Relaxed crystal structures

Ag2Ga2Se3S (C2), relaxed in HSE06:
{"group": "C2", "cell": {"a": 12.34, "b": 6.005, "c": 5.927, "beta": 118.03}, "sites": [["Ag", "4c", 0.1183, 0, 0.8531], ["Ga", "4c", 0.1233, 0.4854, 0.3779], ["Se", "2a", 0, 0.7048, 0], ["Se", "4c", 0.2486, 0.2352, 0.2794], ["S", "2b", 0, 0.2845, 0.5]]}

Ag2Ga2SeS3 (C2), relaxed in HSE06:
{"group": "C2", "cell": {"a": 12.054, "b": 5.791, "c": 5.88, "beta": 118.43}, "sites": [["Ag", "4c", 0.1326, 0, 0.8704], ["Ga", "4c", 0.1267, 0.4835, 0.3815], ["Se", "2a", 0, 0.7085, 0], ["S", "2b", 0, 0.2764, 0.5], ["S", "4c", 0.2492, 0.2343, 0.2928]]}

Ga2Se3 (Cc), relaxed in HSE06:
{"group": "Cc", "cell": {"a": 6.744, "b": 11.893, "c": 6.698, "beta": 108.41}, "sites": [["Ga", "4a", 0, 0.0851, 0], ["Ga", "4a", 0.0324, 0.2512, 0.5038], ["Se", "4a", 0.1352, 0.4136, 0.3629], ["Se", "4a", 0.1458, 0.2553, 0.8897], ["Se", "4a", 0.1598, 0.0783, 0.3842]]}

Ag2S3 (C2/c), relaxed in HSE06:
{"group": "C2/c", "cell": {"a": 18.726, "b": 4.943, "c": 8.793, "beta": 140.07}, "sites": [["Ag", "8f", 0.3096, 0.596, 0.2787], ["S", "8f", 0.3695, 0.6673, 0.0956], ["S", "4e", 0, 0.4185, 0.25]]}
